Relaxed structures: Pmmn RuB2(100) on P-3m1 TiS2(0001)

4 cells of RuB2(100) on 7 of TiS2(0001), with [012] along [5-4-10]; the film is strained by −2.8% and −3.2% in the plane and +2.7% along its normal. The learned potential PET-MAD placed the film on the substrate, for up to three pairs of terminations. DFT then relaxed up to 6 Å on each side of the interface, with the rest of the substrate held and the rest of the film rigid, and the same atoms of each slab alone.

The interface (64 B, 32 Ru, 56 S and 28 Ti atoms), relaxed in r2SCAN+rVV10:
180
Lattice="-1.7061 8.8651 0 -6.8243 -5.9101 0 0 0 46.08" pbc="T T F"
S -6.826 -1.976 6.943
S -3.414 -1.976 6.943
S -5.12 0.979 6.943
S -1.708 0.979 6.943
S -6.826 3.934 6.943
S -3.414 3.934 6.943
S -1.708 6.889 6.943
Ti -5.123 -2.968 8.355
Ti -6.829 -0.013 8.355
Ti -3.417 -0.013 8.355
Ti -5.123 2.942 8.355
Ti -1.711 2.942 8.355
Ti -3.417 5.897 8.355
Ti -1.711 8.852 8.355
S -6.826 -3.945 9.759
S -5.12 -0.99 9.759
S -1.708 -0.99 9.759
S -6.826 1.965 9.759
S -3.414 1.965 9.759
S -5.12 4.92 9.759
S -1.708 4.92 9.759
S -6.824 -1.97 12.669
S -3.412 -1.97 12.669
S -5.118 0.985 12.669
S -1.706 0.985 12.669
S -6.824 3.94 12.669
S -3.412 3.94 12.669
S -1.706 6.895 12.669
Ti -5.118 -2.955 14.076
Ti -6.824 0 14.076
Ti -3.412 0 14.076
Ti 0 0 14.076
Ti -5.118 2.955 14.076
Ti -1.706 2.955 14.076
Ti -3.412 5.91 14.076
S -6.824 -3.94 15.482
S -5.118 -0.985 15.482
S -1.706 -0.985 15.482
S -6.824 1.97 15.482
S -3.412 1.97 15.482
S -5.118 4.925 15.482
S -1.706 4.925 15.482
S -6.824 -1.97 18.393
S -3.412 -1.97 18.393
S -5.118 0.985 18.393
S -1.706 0.985 18.393
S -6.824 3.94 18.393
S -3.412 3.94 18.393
S -1.706 6.895 18.393
Ti -5.118 -2.955 19.799
Ti -6.824 0 19.799
Ti -3.412 0 19.799
Ti 0 0 19.799
Ti -5.118 2.955 19.799
Ti -1.706 2.955 19.799
Ti -3.412 5.91 19.799
S -6.824 -3.94 21.206
S -5.118 -0.985 21.206
S -1.706 -0.985 21.206
S -6.824 1.97 21.206
S -3.412 1.97 21.206
S -5.118 4.925 21.206
S -1.706 4.925 21.206
S -6.816 3.962 24.046
S -6.818 -2.03 24.122
S -3.359 -1.936 24.093
S -5.112 0.977 24.058
S -1.7 1.05 24.104
S -3.37 3.964 24.111
S -1.7 6.876 24.068
Ti -5.004 -2.912 25.437
Ti -6.782 -0.045 25.417
Ti -8.525 2.939 25.356
Ti -5.142 2.968 25.397
Ti -3.386 0.069 25.484
Ti -1.753 3.008 25.508
Ti -3.384 5.971 25.516
S -5.079 -0.991 26.84
S -6.868 1.941 26.834
S -5.064 4.887 26.864
S -1.655 -0.844 26.983
S -3.487 2.016 27.003
S -1.707 4.905 27.033
S -6.707 -4.006 27.096
B -6.479 -4.929 28.825
B -1.033 -0.218 28.802
B -2.185 4.079 28.822
B -3.536 2.846 28.853
Ru -1.567 1.915 28.996
B -4.41 -3.066 29.129
B -3.073 -1.918 29.136
B -6.975 -0.152 29.088
Ru -7.476 1.866 29.12
Ru -4.205 4.877 29.106
Ru -4.979 -1.062 29.162
B -5.623 0.978 29.171
B -1.986 0.374 30.33
B -6.853 -3.836 30.369
Ru -7.459 -1.694 30.396
Ru -3.987 1.303 30.394
B -4.58 3.324 30.369
Ru -6.605 4.232 30.374
B -2.568 5.063 30.372
B -1.206 6.259 30.447
Ru -3.162 7.194 30.409
B -5.508 -2.607 30.463
B -3.384 -0.782 30.477
B -5.946 2.159 30.469
B -6.461 -4.866 31.875
B -4.434 -3.108 31.897
B -3.046 -1.906 31.904
B -6.987 -0.156 31.898
B -1.017 -0.148 31.87
B -5.596 1.049 31.905
Ru -7.552 1.893 31.947
Ru -1.583 1.897 31.909
B -3.577 2.81 31.885
B -2.198 4.006 31.872
Ru -4.14 4.849 31.92
Ru -4.993 -1.064 31.95
B -6.824 -3.797 33.354
B -5.44 -2.598 33.375
Ru -7.437 -1.684 33.367
B -3.403 -0.836 33.375
B -7.998 0.358 33.372
B -2.019 0.365 33.356
Ru -4.02 1.274 33.374
B -5.962 2.118 33.373
B -4.579 3.319 33.364
Ru -6.585 4.225 33.363
B -2.556 5.068 33.359
Ru -3.167 7.187 33.373
B -6.461 -4.862 34.839
B -4.423 -3.1 34.839
B -3.049 -1.907 34.839
Ru -4.983 -1.063 34.827
B -6.982 -0.144 34.839
B -1.01 -0.144 34.839
B -5.608 1.048 34.839
Ru -7.542 1.892 34.827
Ru -1.57 1.892 34.827
B -3.57 2.811 34.839
B -2.196 4.003 34.839
Ru -4.129 4.847 34.827
B -6.813 -3.786 36.306
B -5.437 -2.596 36.306
Ru -7.435 -1.681 36.264
B -3.401 -0.831 36.306
B -7.996 0.359 36.306
B -2.025 0.359 36.306
Ru -4.023 1.274 36.264
B -5.96 2.124 36.306
B -4.584 3.314 36.306
Ru -6.582 4.23 36.264
B -2.548 5.079 36.306
Ru -3.17 7.185 36.264
B -6.465 -4.883 37.789
B -4.403 -3.1 37.788
B -3.053 -1.928 37.789
Ru -4.973 -1.075 37.824
B -6.963 -0.145 37.788
B -0.991 -0.145 37.788
B -5.612 1.027 37.789
Ru -7.533 1.88 37.824
Ru -1.561 1.88 37.824
B -3.55 2.811 37.788
B -2.2 3.982 37.789
Ru -4.12 4.835 37.824
Ru -7.45 -1.666 39.063
Ru -4.037 1.289 39.063
Ru -6.597 4.244 39.063
Ru -3.184 7.199 39.063
B -6.783 -3.74 39.163
B -5.492 -2.623 39.16
B -3.371 -0.785 39.163
B -2.08 0.332 39.16
B -5.93 2.17 39.163
B -4.639 3.287 39.16
B -2.518 5.125 39.163
B -1.226 6.242 39.16

The strained slab of Pmmn RuB2(100) alone (64 B and 32 Ru atoms), relaxed in r2SCAN+rVV10:
96
Lattice="-1.7061 8.8651 0 -6.8243 -5.9101 0 0 0 24" pbc="T T F"
B -6.499 -4.904 6.913
B -4.384 -3.076 6.915
B -3.087 -1.949 6.913
B -6.943 -0.121 6.915
B -0.972 -0.121 6.915
B -5.646 1.006 6.913
B -3.531 2.834 6.915
B -2.233 3.961 6.913
Ru -4.985 -1.069 7.074
Ru -7.544 1.886 7.074
Ru -1.573 1.886 7.074
Ru -4.132 4.841 7.074
Ru -7.424 -1.698 8.236
Ru -4.012 1.257 8.236
Ru -6.571 4.212 8.236
Ru -3.159 7.167 8.236
B -6.801 -3.786 8.313
B -5.447 -2.613 8.315
B -3.389 -0.831 8.313
B -8.006 0.342 8.315
B -2.034 0.342 8.315
B -5.948 2.124 8.313
B -4.594 3.297 8.315
B -2.536 5.079 8.313
B -6.442 -4.877 9.779
B -4.415 -3.126 9.778
B -3.029 -1.922 9.779
Ru -4.975 -1.077 9.84
B -6.974 -0.171 9.778
B -1.003 -0.171 9.778
B -5.589 1.033 9.779
Ru -7.534 1.878 9.84
Ru -1.563 1.878 9.84
B -3.562 2.784 9.778
B -2.176 3.988 9.779
Ru -4.122 4.833 9.84
B -6.798 -3.815 11.258
B -5.415 -2.615 11.259
Ru -7.415 -1.703 11.26
B -3.386 -0.86 11.258
B -7.974 0.34 11.259
B -2.003 0.34 11.259
Ru -4.002 1.252 11.26
B -5.945 2.095 11.258
B -4.562 3.295 11.259
Ru -6.561 4.207 11.26
B -2.532 5.05 11.258
Ru -3.149 7.162 11.26
B -6.441 -4.884 12.731
B -4.403 -3.121 12.732
B -3.029 -1.928 12.731
Ru -4.963 -1.084 12.72
B -6.963 -0.166 12.732
B -0.991 -0.166 12.732
B -5.588 1.026 12.731
Ru -7.522 1.871 12.72
Ru -1.551 1.871 12.72
B -3.55 2.789 12.732
B -2.176 3.982 12.731
Ru -4.11 4.826 12.72
B -6.794 -3.808 14.199
B -5.418 -2.617 14.199
Ru -7.416 -1.702 14.157
B -3.382 -0.853 14.199
B -7.977 0.338 14.199
B -2.006 0.338 14.199
Ru -4.004 1.253 14.157
B -5.941 2.102 14.199
B -4.565 3.293 14.199
Ru -6.563 4.208 14.157
B -2.529 5.057 14.199
Ru -3.151 7.163 14.157
B -6.446 -4.905 15.681
B -4.384 -3.121 15.681
B -3.034 -1.95 15.681
Ru -4.954 -1.096 15.717
B -6.943 -0.166 15.681
B -0.972 -0.166 15.681
B -5.593 1.006 15.681
Ru -7.513 1.859 15.717
Ru -1.542 1.859 15.717
B -3.531 2.789 15.681
B -2.181 3.961 15.681
Ru -4.101 4.814 15.717
Ru -7.43 -1.688 16.956
Ru -4.018 1.267 16.956
Ru -6.577 4.223 16.956
Ru -3.165 7.177 16.956
B -6.764 -3.761 17.056
B -5.472 -2.644 17.053
B -3.352 -0.806 17.056
B -2.06 0.311 17.053
B -5.911 2.149 17.056
B -4.619 3.266 17.053
B -2.499 5.104 17.056
B -1.207 6.221 17.053
